Relaxed point defects in SrNi4B (Pnma)

Each is one defect in a periodic cell, named by the atoms that it adds and removes. Nearby atoms may have rearranged, and its site needn't be the most stable one. Unless it was free, the lattice is the bulk crystal's, which may come from another functional.

One interstitial H atom (B4HNi16Sr4), relaxed in r2SCAN with the lattice free:
25
Lattice="0 -5.1722 0 -5.5806 0 0.0021 0.0041 0 -10.9725" pbc="T T T"
B -3.232 -1.293 -10.534
Ni -5.173 -1.293 -10.35
Ni -1.736 -2.53 -10.156
Ni -1.736 -0.055 -10.156
Sr -4.422 -3.879 -9.203
H -4.783 -1.293 -8.744
Ni -3.155 -1.293 -8.455
Ni -0.639 -1.293 -8.064
Sr -1.648 -3.879 -7.309
Ni -4.538 -2.52 -6.381
Ni -4.538 -0.065 -6.381
Ni -2.405 -1.293 -6.178
B -0.483 -1.293 -6.026
B -5.001 -3.879 -4.964
Ni -3.073 -3.879 -4.866
Ni -0.95 -5.101 -4.621
Ni -0.95 -2.656 -4.621
Sr -3.837 -1.293 -3.707
Ni -5 -3.879 -2.931
Ni -2.206 -3.879 -2.638
Sr -1.045 -1.293 -1.858
Ni -3.742 -5.102 -0.947
Ni -3.742 -2.655 -0.947
Ni -0.282 -3.879 -0.7
B -2.21 -3.879 -0.608
